Relaxed crystal structures

AgAsO3 (R-3), relaxed in r2SCAN+rVV10:
{"group": "R-3", "cell": {"a": 4.891, "c": 17.081}, "sites": [["Ag", "6c", 0, 0, 0.1456], ["As", "6c", 0, 0, 0.3357], ["O", "18f", 0.0036, 0.3849, 0.9391]]}

AgAsO3 (P-1), relaxed in r2SCAN+rVV10:
{"group": "P-1", "cell": {"a": 7.293, "b": 7.52, "c": 7.927, "alpha": 86.62, "beta": 88.1, "gamma": 104.21}, "sites": [["Ag", "2i", 0.2223, 0.4213, 0.7556], ["Ag", "2i", 0.2856, 0.957, 0.7178], ["Ag", "2i", 0.5591, 0.271, 0.4865], ["As", "2i", 0.1371, 0.378, 0.3091], ["As", "2i", 0.1748, 0.9882, 0.2531], ["As", "2i", 0.3655, 0.724, 0.0685], ["O", "2i", 0.4613, 0.2533, 0.7994], ["O", "2i", 0.3972, 0.6907, 0.8676], ["O", "2i", 0.3111, 0.4206, 0.4401], ["O", "2i", 0.3341, 0.9985, 0.3987], ["O", "2i", 0.0863, 0.6701, 0.6232], ["O", "2i", 0.0465, 0.1281, 0.7055], ["O", "2i", 0.159, 0.5611, 0.1531], ["O", "2i", 0.2697, 0.9203, 0.0648], ["O", "2i", 0.1712, 0.2106, 0.1708]]}

AgAsO3 (P-1), relaxed in r2SCAN:
{"group": "P-1", "cell": {"a": 7.402, "b": 7.519, "c": 8.123, "alpha": 87.14, "beta": 89.43, "gamma": 104.61}, "sites": [["Ag", "2i", 0.2283, 0.4254, 0.7494], ["Ag", "2i", 0.2823, 0.9519, 0.7211], ["Ag", "2i", 0.5538, 0.2669, 0.4862], ["As", "2i", 0.1397, 0.38, 0.309], ["As", "2i", 0.1739, 0.9861, 0.2567], ["As", "2i", 0.3634, 0.7251, 0.0746], ["O", "2i", 0.4612, 0.2497, 0.7969], ["O", "2i", 0.3885, 0.6923, 0.878], ["O", "2i", 0.31, 0.4255, 0.4427], ["O", "2i", 0.3291, 0.9948, 0.404], ["O", "2i", 0.081, 0.6684, 0.6309], ["O", "2i", 0.0457, 0.1274, 0.7108], ["O", "2i", 0.1632, 0.5602, 0.1565], ["O", "2i", 0.2679, 0.9194, 0.0746], ["O", "2i", 0.1766, 0.2102, 0.1787]]}

AgGa2AsSe2 (Cc), relaxed in r2SCAN+rVV10:
{"group": "Cc", "cell": {"a": 7.033, "b": 12.351, "c": 6.927, "beta": 107.32}, "sites": [["Ag", "4a", 0, 0.0802, 0], ["Ga", "4a", -0.0004, 0.4213, -0.0201], ["Ga", "4a", -0.0206, 0.7397, -0.0099], ["As", "4a", 0.3749, 0.0774, 0.1162], ["Se", "4a", 0.356, 0.4014, 0.1033], ["Se", "4a", 0.3547, 0.761, 0.1108]]}
